Relaxed surfaces of CuFe2O4 (Imma)

Miller indices refer to the conventional cell with roughly a = 5.8 Å, b = 5.8 Å, c = 8.7 Å. A slab's termination, or an adsorbate's site, needn't be the most stable one. Unless it was free, the lattice is the bulk crystal's, which may come from another functional.

A (001) slab with OH added as an adsorbate (8 Cu, 16 Fe, 1 H and 33 O atoms, net moment 7 μB), relaxed in r2SCAN with the first 20 atoms held:
58
Lattice="5.7705 0 0 0 11.4887 0 0 0 22.9784" pbc="T T F"
O 2.982 2.971 5.758
O 2.983 5.651 5.758
O 2.982 8.714 5.758
O 2.98 11.394 5.757
Fe 2.981 1.438 6.572
Fe 2.982 7.183 6.575
Fe 2.981 4.311 6.916
Fe 2.981 10.054 6.916
O 1.49 1.438 7.948
O 4.472 1.439 7.949
Cu 0.096 0.012 7.961
Cu 0.095 2.865 7.961
Cu 0.096 5.757 7.963
O 1.491 7.183 7.95
O 4.473 7.183 7.95
Cu 0.096 8.61 7.962
O 1.418 4.31 8.084
O 4.543 4.312 8.085
O 1.419 10.055 8.085
O 4.543 10.056 8.084
Fe 2.984 1.438 9.169
Fe 2.983 7.183 9.172
O 2.983 2.976 10.165
Fe 1.537 4.313 10.221
Fe 4.421 4.327 10.242
O 2.975 5.645 10.159
O 2.974 8.72 10.16
Fe 4.422 10.038 10.244
Fe 1.539 10.052 10.222
O 2.987 11.389 10.165
O 0.087 2.978 10.318
O 0.101 5.649 10.321
O 0.1 8.716 10.322
O 0.089 11.387 10.318
Fe 0.1 1.438 11.304
Fe 0.099 7.182 11.346
O 1.659 4.295 12.365
O 4.29 4.339 12.405
O 4.295 10.024 12.409
O 1.662 10.073 12.363
Cu 2.99 0.006 12.507
O 1.587 1.438 12.536
O 4.377 1.438 12.531
Cu 2.986 2.871 12.507
O 4.356 7.181 12.454
Cu 2.935 5.784 12.573
O 1.508 7.183 12.63
Cu 2.937 8.581 12.578
Fe 0.106 4.316 13.502
Fe 0.112 10.053 13.505
Fe 0.091 1.439 13.899
Fe 5.637 7.194 14.157
O 0.065 2.991 14.678
O 0.389 5.648 14.658
O 0.425 8.725 14.662
O 0.066 11.377 14.681
O 4.023 7.223 14.969
H 4.111 7.29 15.928

A (001) slab with OH added as an adsorbate (8 Cu, 16 Fe, 1 H and 33 O atoms, net moment 7 μB), relaxed in r2SCAN with the first 20 atoms held:
58
Lattice="5.7705 0 0 0 11.4887 0 0 0 22.9784" pbc="T T F"
O 2.982 2.971 5.758
O 2.983 5.651 5.758
O 2.982 8.714 5.758
O 2.98 11.394 5.757
Fe 2.981 1.438 6.572
Fe 2.982 7.183 6.575
Fe 2.981 4.311 6.916
Fe 2.981 10.054 6.916
O 1.49 1.438 7.948
O 4.472 1.439 7.949
Cu 0.096 0.012 7.961
Cu 0.095 2.865 7.961
Cu 0.096 5.757 7.963
O 1.491 7.183 7.95
O 4.473 7.183 7.95
Cu 0.096 8.61 7.962
O 1.418 4.31 8.084
O 4.543 4.312 8.085
O 1.419 10.055 8.085
O 4.543 10.056 8.084
Fe 2.979 1.439 9.171
Fe 2.983 7.182 9.168
O 2.988 5.641 10.145
O 2.988 8.725 10.144
O 2.976 2.98 10.163
Fe 1.53 4.327 10.233
Fe 4.427 4.324 10.223
Fe 1.532 10.04 10.223
Fe 4.429 10.04 10.216
O 2.982 11.386 10.162
O 0.094 2.978 10.306
O 0.096 11.387 10.307
O 0.09 5.666 10.374
O 0.091 8.701 10.375
Fe 0.086 1.439 11.294
Fe 0.154 7.182 11.457
O 1.647 4.323 12.377
O 4.285 4.295 12.365
O 1.696 7.181 12.443
O 1.655 10.051 12.369
O 4.288 10.063 12.376
Cu 2.975 0.014 12.496
O 1.589 1.437 12.505
O 4.383 1.438 12.546
Cu 2.968 2.866 12.501
Cu 2.975 5.767 12.498
Cu 2.973 8.598 12.494
O 4.381 7.189 12.631
Fe 0.069 4.331 13.492
Fe 0.083 10.039 13.474
Fe 0.125 1.436 13.897
Fe 4.874 7.205 14.518
O 0.213 2.995 14.654
O 5.51 5.637 14.67
O 5.668 8.689 14.658
O 0.185 11.36 14.657
O 3.534 7.292 15.68
H 3.461 8.152 16.114

A (001) slab with O added as an adsorbate (8 Cu, 16 Fe and 33 O atoms, net moment 6 μB), relaxed in r2SCAN with the first 20 atoms held:
57
Lattice="5.7705 0 0 0 11.4887 0 0 0 22.9784" pbc="T T F"
O 2.982 2.971 5.758
O 2.983 5.651 5.758
O 2.982 8.714 5.758
O 2.98 11.394 5.757
Fe 2.981 1.438 6.572
Fe 2.982 7.183 6.575
Fe 2.981 4.311 6.916
Fe 2.981 10.054 6.916
O 1.49 1.438 7.948
O 4.472 1.439 7.949
Cu 0.096 0.012 7.961
Cu 0.095 2.865 7.961
Cu 0.096 5.757 7.963
O 1.491 7.183 7.95
O 4.473 7.183 7.95
Cu 0.096 8.61 7.962
O 1.418 4.31 8.084
O 4.543 4.312 8.085
O 1.419 10.055 8.085
O 4.543 10.056 8.084
Fe 2.98 1.439 9.172
Fe 2.982 7.183 9.172
O 2.989 5.629 10.13
O 2.987 8.737 10.13
O 2.98 2.973 10.175
Fe 1.533 4.318 10.216
Fe 4.43 4.318 10.223
Fe 1.534 10.048 10.215
Fe 4.431 10.048 10.225
O 2.982 11.393 10.175
O 0.095 2.97 10.316
O 0.097 11.396 10.316
O 0.094 5.652 10.353
O 0.092 8.714 10.352
Fe 0.096 1.439 11.316
Fe 0.129 7.183 11.419
O 1.654 4.315 12.379
O 4.295 4.316 12.386
O 1.678 7.183 12.377
O 1.654 10.051 12.38
O 4.295 10.05 12.386
Cu 2.978 0.008 12.516
Cu 2.979 2.869 12.516
Cu 2.965 5.778 12.486
Cu 2.964 8.588 12.486
O 1.583 1.439 12.554
O 4.383 1.439 12.555
O 4.362 7.183 12.557
Fe 0.095 4.379 13.48
Fe 0.094 9.987 13.48
Fe 0.101 1.439 13.934
Fe 4.867 7.182 14.534
O 0.102 3.038 14.638
O 0.023 5.802 14.644
O 0.018 8.565 14.646
O 0.104 11.328 14.638
O 3.398 7.178 15.12

A (001) slab with O2H added as an adsorbate (8 Cu, 16 Fe, 1 H and 34 O atoms, net moment 7 μB), relaxed in r2SCAN with the first 20 atoms held:
59
Lattice="5.7705 0 0 0 11.4887 0 0 0 22.9784" pbc="T T F"
O 2.982 2.971 5.758
O 2.983 5.651 5.758
O 2.982 8.714 5.758
O 2.98 11.394 5.757
Fe 2.981 1.438 6.572
Fe 2.982 7.183 6.575
Fe 2.981 4.311 6.916
Fe 2.981 10.054 6.916
O 1.49 1.438 7.948
O 4.472 1.439 7.949
Cu 0.096 0.012 7.961
Cu 0.095 2.865 7.961
Cu 0.096 5.757 7.963
O 1.491 7.183 7.95
O 4.473 7.183 7.95
Cu 0.096 8.61 7.962
O 1.418 4.31 8.084
O 4.543 4.312 8.085
O 1.419 10.055 8.085
O 4.543 10.056 8.084
Fe 2.978 1.438 9.168
Fe 2.982 7.183 9.171
O 2.972 2.979 10.159
Fe 1.537 4.329 10.242
Fe 4.422 4.317 10.22
O 2.985 5.649 10.166
O 2.986 8.715 10.165
Fe 1.542 10.034 10.24
Fe 4.424 10.043 10.224
O 2.981 11.385 10.159
O 0.1 2.981 10.312
O 0.092 5.656 10.334
O 0.093 8.708 10.335
O 0.102 11.381 10.316
Fe 0.091 1.438 11.292
Fe 0.104 7.182 11.372
O 1.66 4.337 12.405
O 4.294 4.287 12.35
O 1.673 10.037 12.391
O 4.3 10.068 12.367
Cu 2.979 0.01 12.492
O 1.587 1.438 12.514
O 4.377 1.437 12.527
Cu 2.968 2.869 12.499
O 1.602 7.174 12.516
Cu 3.019 5.777 12.571
Cu 3.019 8.59 12.623
O 4.456 7.183 12.658
Fe 0.069 4.295 13.501
Fe 0.09 10.072 13.483
Fe 0.107 1.434 13.884
Fe 0.242 7.134 14.161
O 0.147 2.976 14.679
O 5.463 5.597 14.662
O 5.699 8.747 14.658
O 0.147 11.38 14.683
O 2.606 8.028 15.058
O 1.739 6.922 15.199
H 2.243 8.661 15.701

A (001) slab with OH added as an adsorbate (8 Cu, 16 Fe, 1 H and 33 O atoms, net moment 9 μB), relaxed in r2SCAN with the first 20 atoms held:
58
Lattice="5.7705 0 0 0 11.4887 0 0 0 22.9784" pbc="T T F"
O 2.982 2.971 5.758
O 2.983 5.651 5.758
O 2.982 8.714 5.758
O 2.98 11.394 5.757
Fe 2.981 1.438 6.572
Fe 2.982 7.183 6.575
Fe 2.981 4.311 6.916
Fe 2.981 10.054 6.916
O 1.49 1.438 7.948
O 4.472 1.439 7.949
Cu 0.096 0.012 7.961
Cu 0.095 2.865 7.961
Cu 0.096 5.757 7.963
O 1.491 7.183 7.95
O 4.473 7.183 7.95
Cu 0.096 8.61 7.962
O 1.418 4.31 8.084
O 4.543 4.312 8.085
O 1.419 10.055 8.085
O 4.543 10.056 8.084
Fe 2.981 1.452 9.163
Fe 2.981 7.207 9.186
O 2.98 5.629 10.092
O 2.97 11.393 10.139
O 2.994 2.974 10.171
Fe 1.538 4.31 10.232
Fe 4.434 4.316 10.235
Fe 4.427 10.089 10.206
O 0.097 2.972 10.304
O 0.104 5.651 10.303
O 0.081 8.737 10.313
O 2.965 8.706 10.297
Fe 1.505 10.082 10.253
O 0.085 11.432 10.304
Fe 0.098 1.463 11.333
Fe 0.053 7.184 11.334
O 1.683 4.297 12.343
O 4.282 7.151 12.271
O 1.623 10.091 12.339
O 4.294 10.103 12.32
O 4.349 4.334 12.396
Cu 2.998 5.756 12.415
O 1.603 7.171 12.392
Cu 2.999 8.599 12.399
Cu 2.962 0.035 12.509
Cu 3.011 2.883 12.525
O 4.378 1.449 12.553
O 1.581 1.459 12.562
Fe 0.053 10.027 13.485
Fe 0.162 4.421 13.56
Fe 0.086 1.453 13.947
Fe 1.248 7.362 14.366
O 2.9 8.402 14.355
O 5.681 8.537 14.441
O 0.616 5.753 14.644
H 3.82 8.217 14.631
O 0.049 3.037 14.676
O 0.08 11.345 14.67

A (001) slab with O added as an adsorbate (8 Cu, 16 Fe and 33 O atoms, net moment 4 μB), relaxed in r2SCAN with the first 20 atoms held:
57
Lattice="5.7705 0 0 0 11.4887 0 0 0 22.9784" pbc="T T F"
O 2.982 2.971 5.758
O 2.983 5.651 5.758
O 2.982 8.714 5.758
O 2.98 11.394 5.757
Fe 2.981 1.438 6.572
Fe 2.982 7.183 6.575
Fe 2.981 4.311 6.916
Fe 2.981 10.054 6.916
O 1.49 1.438 7.948
O 4.472 1.439 7.949
Cu 0.096 0.012 7.961
Cu 0.095 2.865 7.961
Cu 0.096 5.757 7.963
O 1.491 7.183 7.95
O 4.473 7.183 7.95
Cu 0.096 8.61 7.962
O 1.418 4.31 8.084
O 4.543 4.312 8.085
O 1.419 10.055 8.085
O 4.543 10.056 8.084
Fe 2.981 1.421 9.182
Fe 2.982 7.174 9.162
O 2.981 8.719 10.135
O 2.98 2.973 10.153
Fe 1.539 4.308 10.233
Fe 4.422 4.308 10.232
O 2.982 5.643 10.165
Fe 1.534 10.037 10.247
Fe 4.428 10.038 10.246
O 0.095 2.981 10.302
O 0.097 5.644 10.321
O 0.095 8.697 10.292
O 0.097 11.38 10.295
O 2.982 11.41 10.269
Fe 0.096 1.429 11.278
Fe 0.096 7.18 11.318
O 1.645 10.026 12.315
O 4.317 10.025 12.315
O 1.662 4.32 12.394
O 4.301 4.318 12.394
O 1.574 1.469 12.524
O 4.389 1.467 12.524
Cu 2.981 2.876 12.531
Cu 2.981 5.759 12.521
O 1.589 7.185 12.54
O 4.373 7.184 12.539
Cu 2.981 8.601 12.512
Cu 2.981 0.001 12.563
Fe 0.096 4.332 13.557
Fe 0.096 10.054 13.556
Fe 0.096 1.477 13.885
Fe 0.094 7.195 13.924
O 2.984 11.349 14.417
O 0.096 2.991 14.712
O 0.097 5.658 14.728
O 0.091 8.73 14.727
O 0.1 11.425 14.667

A (001) slab with O added as an adsorbate (8 Cu, 16 Fe and 33 O atoms, net moment 8 μB), relaxed in r2SCAN with the first 20 atoms held:
57
Lattice="5.7705 0 0 0 11.4887 0 0 0 22.9784" pbc="T T F"
O 2.982 2.971 5.758
O 2.983 5.651 5.758
O 2.982 8.714 5.758
O 2.98 11.394 5.757
Fe 2.981 1.438 6.572
Fe 2.982 7.183 6.575
Fe 2.981 4.311 6.916
Fe 2.981 10.054 6.916
O 1.49 1.438 7.948
O 4.472 1.439 7.949
Cu 0.096 0.012 7.961
Cu 0.095 2.865 7.961
Cu 0.096 5.757 7.963
O 1.491 7.183 7.95
O 4.473 7.183 7.95
Cu 0.096 8.61 7.962
O 1.418 4.31 8.084
O 4.543 4.312 8.085
O 1.419 10.055 8.085
O 4.543 10.056 8.084
Fe 2.981 1.429 9.2
Fe 2.982 7.189 9.167
O 2.98 2.988 10.138
O 2.98 8.732 10.148
Fe 1.539 4.325 10.216
Fe 4.422 4.325 10.217
O 2.982 5.66 10.165
O 0.095 2.991 10.278
O 0.096 5.655 10.308
O 0.095 8.708 10.309
Fe 1.532 10.048 10.251
Fe 4.429 10.047 10.253
O 0.096 11.384 10.287
O 2.981 11.418 10.292
Fe 0.095 1.451 11.257
Fe 0.096 7.18 11.32
O 1.657 4.31 12.375
O 4.304 4.308 12.374
O 1.636 10.029 12.363
O 4.325 10.027 12.362
Cu 2.981 0.012 12.538
O 1.562 1.46 12.457
O 4.399 1.458 12.457
Cu 2.981 2.863 12.506
Cu 2.981 5.749 12.515
O 1.586 7.179 12.537
O 4.375 7.177 12.536
Cu 2.98 8.601 12.528
Fe 0.095 4.304 13.545
Fe 0.095 10.035 13.563
Fe 0.096 1.43 13.884
Fe 0.095 7.172 13.916
O 2.982 0.048 14.395
O 0.092 2.964 14.693
O 0.098 5.633 14.714
O 0.087 8.707 14.724
O 0.102 11.38 14.689

A (001) slab with O2H added as an adsorbate (8 Cu, 16 Fe, 1 H and 34 O atoms, net moment 5 μB), relaxed in r2SCAN with the first 20 atoms held:
59
Lattice="5.7705 0 0 0 11.4887 0 0 0 22.9784" pbc="T T F"
O 2.982 2.971 5.758
O 2.983 5.651 5.758
O 2.982 8.714 5.758
O 2.98 11.394 5.757
Fe 2.981 1.438 6.572
Fe 2.982 7.183 6.575
Fe 2.981 4.311 6.916
Fe 2.981 10.054 6.916
O 1.49 1.438 7.948
O 4.472 1.439 7.949
Cu 0.096 0.012 7.961
Cu 0.095 2.865 7.961
Cu 0.096 5.757 7.963
O 1.491 7.183 7.95
O 4.473 7.183 7.95
Cu 0.096 8.61 7.962
O 1.418 4.31 8.084
O 4.543 4.312 8.085
O 1.419 10.055 8.085
O 4.543 10.056 8.084
Fe 2.981 1.441 9.163
Fe 2.982 7.188 9.172
O 2.979 2.977 10.167
Fe 1.538 4.311 10.235
Fe 4.422 4.313 10.231
O 2.98 5.647 10.172
O 2.981 8.713 10.182
Fe 1.538 10.059 10.247
O 2.982 11.391 10.151
O 0.094 2.977 10.322
O 0.099 5.646 10.33
O 0.096 8.714 10.309
Fe 4.425 10.058 10.252
O 0.096 11.405 10.283
Fe 0.094 1.43 11.305
Fe 0.097 7.195 11.312
O 1.632 10.06 12.317
O 4.326 10.062 12.327
O 1.658 4.303 12.407
O 4.298 4.295 12.404
Cu 2.981 0 12.501
O 1.589 1.423 12.528
O 4.375 1.421 12.535
Cu 2.979 2.852 12.518
Cu 2.979 5.742 12.534
O 4.37 7.158 12.549
O 1.584 7.184 12.589
Cu 2.987 8.625 12.592
Fe 0.09 4.281 13.564
Fe 0.109 9.98 13.596
Fe 0.101 1.392 13.905
Fe 0.092 7.149 13.909
O 2.663 9.274 14.601
O 0.107 2.931 14.71
O 0.061 5.622 14.726
O 0.119 11.346 14.72
O 5.503 8.653 14.765
H 4.112 8.572 15.489
O 3.1 8.493 15.593

A (001) slab with O2H added as an adsorbate (8 Cu, 16 Fe, 1 H and 34 O atoms, net moment 9 μB), relaxed in r2SCAN with the first 20 atoms held:
59
Lattice="5.7705 0 0 0 11.4887 0 0 0 22.9784" pbc="T T F"
O 2.982 2.971 5.758
O 2.983 5.651 5.758
O 2.982 8.714 5.758
O 2.98 11.394 5.757
Fe 2.981 1.438 6.572
Fe 2.982 7.183 6.575
Fe 2.981 4.311 6.916
Fe 2.981 10.054 6.916
O 1.49 1.438 7.948
O 4.472 1.439 7.949
Cu 0.096 0.012 7.961
Cu 0.095 2.865 7.961
Cu 0.096 5.757 7.963
O 1.491 7.183 7.95
O 4.473 7.183 7.95
Cu 0.096 8.61 7.962
O 1.418 4.31 8.084
O 4.543 4.312 8.085
O 1.419 10.055 8.085
O 4.543 10.056 8.084
Fe 2.98 1.438 9.165
Fe 2.982 7.193 9.175
O 2.982 2.975 10.165
Fe 1.541 4.31 10.24
Fe 4.425 4.309 10.229
O 2.985 5.645 10.157
O 2.979 8.712 10.208
Fe 4.42 10.06 10.241
O 2.976 11.39 10.157
O 0.097 2.975 10.319
O 0.1 5.642 10.308
O 0.09 8.721 10.299
Fe 1.53 10.059 10.251
O 0.091 11.401 10.304
Fe 0.09 1.438 11.315
Fe 0.098 7.185 11.293
O 1.668 4.318 12.394
O 4.311 4.308 12.393
O 1.616 10.063 12.36
O 4.312 10.081 12.361
Cu 2.967 0.009 12.519
O 1.584 1.44 12.533
O 4.373 1.435 12.543
Cu 2.983 2.866 12.52
Cu 3.001 5.762 12.512
O 1.593 7.181 12.501
O 4.402 7.176 12.512
Cu 2.987 8.622 12.57
Fe 0.102 4.318 13.555
Fe 0.076 10.022 13.585
Fe 0.098 1.429 13.913
Fe 0.166 7.215 13.905
O 2.615 8.974 14.554
O 0.111 2.974 14.709
O 0.088 5.673 14.697
O 0.134 11.378 14.718
O 5.499 8.694 14.755
O 3.105 8.129 15.48
H 4.081 8.378 15.481

A (001) slab with O2H added as an adsorbate (8 Cu, 16 Fe, 1 H and 34 O atoms, net moment 9 μB), relaxed in r2SCAN with the first 20 atoms held:
59
Lattice="5.7705 0 0 0 11.4887 0 0 0 22.9784" pbc="T T F"
O 2.982 2.971 5.758
O 2.983 5.651 5.758
O 2.982 8.714 5.758
O 2.98 11.394 5.757
Fe 2.981 1.438 6.572
Fe 2.982 7.183 6.575
Fe 2.981 4.311 6.916
Fe 2.981 10.054 6.916
O 1.49 1.438 7.948
O 4.472 1.439 7.949
Cu 0.096 0.012 7.961
Cu 0.095 2.865 7.961
Cu 0.096 5.757 7.963
O 1.491 7.183 7.95
O 4.473 7.183 7.95
Cu 0.096 8.61 7.962
O 1.418 4.31 8.084
O 4.543 4.312 8.085
O 1.419 10.055 8.085
O 4.543 10.056 8.084
Fe 2.98 1.445 9.166
Fe 2.982 7.201 9.181
O 2.974 5.631 10.108
O 2.985 2.974 10.167
Fe 1.533 4.312 10.231
Fe 4.429 4.317 10.227
O 2.97 8.721 10.235
Fe 1.523 10.066 10.242
Fe 4.429 10.071 10.217
O 2.976 11.394 10.158
O 0.093 2.972 10.303
O 0.102 5.65 10.313
O 0.093 8.731 10.325
O 0.095 11.412 10.318
Fe 0.096 1.456 11.321
Fe 0.056 7.182 11.348
O 4.284 7.159 12.288
O 1.667 4.311 12.363
O 4.326 4.327 12.381
Cu 2.993 5.762 12.432
O 1.658 10.069 12.392
O 4.301 10.085 12.359
Cu 2.972 0.03 12.516
O 4.37 1.455 12.537
Cu 2.992 2.884 12.516
O 1.592 7.187 12.462
Cu 3.005 8.59 12.469
O 1.578 1.457 12.555
Fe 0.119 4.404 13.545
Fe 0.075 10.072 13.498
Fe 0.078 1.479 13.927
Fe 1.067 7.336 14.375
O 2.958 8.021 14.491
O 5.713 8.682 14.628
O 0.033 3.043 14.686
O 0.409 5.749 14.661
O 0.051 11.392 14.681
H 4.299 8.915 15.349
O 3.293 8.961 15.442

A (001) slab (8 Cu, 16 Fe and 32 O atoms, net moment 8 μB), relaxed in r2SCAN with the first 20 atoms held:
56
Lattice="5.7705 0 0 0 11.4887 0 0 0 22.9784" pbc="T T F"
O 2.982 2.971 5.758
O 2.983 5.651 5.758
O 2.982 8.714 5.758
O 2.98 11.394 5.757
Fe 2.981 1.438 6.572
Fe 2.982 7.183 6.575
Fe 2.981 4.311 6.916
Fe 2.981 10.054 6.916
O 1.49 1.438 7.948
O 4.472 1.439 7.949
Cu 0.096 0.012 7.961
Cu 0.095 2.865 7.961
Cu 0.096 5.757 7.963
O 1.491 7.183 7.95
O 4.473 7.183 7.95
Cu 0.096 8.61 7.962
O 1.418 4.31 8.084
O 4.543 4.312 8.085
O 1.419 10.055 8.085
O 4.543 10.056 8.084
Fe 2.98 1.439 9.168
Fe 2.982 7.184 9.169
O 2.978 2.976 10.164
Fe 1.537 4.311 10.241
Fe 4.423 4.312 10.24
O 2.982 5.646 10.164
O 2.98 8.721 10.165
Fe 1.538 10.056 10.241
Fe 4.423 10.057 10.24
O 2.981 11.391 10.163
O 0.093 2.977 10.317
O 0.097 5.647 10.318
O 0.094 8.722 10.318
O 0.096 11.392 10.316
Fe 0.095 1.44 11.314
Fe 0.096 7.184 11.314
O 1.657 4.312 12.396
O 4.303 4.312 12.396
O 1.657 10.056 12.397
O 4.303 10.057 12.395
Cu 2.98 0.014 12.52
O 1.587 1.44 12.532
O 4.375 1.44 12.534
Cu 2.981 2.867 12.519
Cu 2.98 5.758 12.52
O 1.586 7.185 12.534
O 4.374 7.184 12.532
Cu 2.981 8.611 12.52
Fe 0.095 4.313 13.566
Fe 0.094 10.057 13.566
Fe 0.097 1.44 13.909
Fe 0.093 7.185 13.909
O 0.096 2.973 14.724
O 0.095 5.652 14.724
O 0.082 8.718 14.724
O 0.104 11.396 14.724
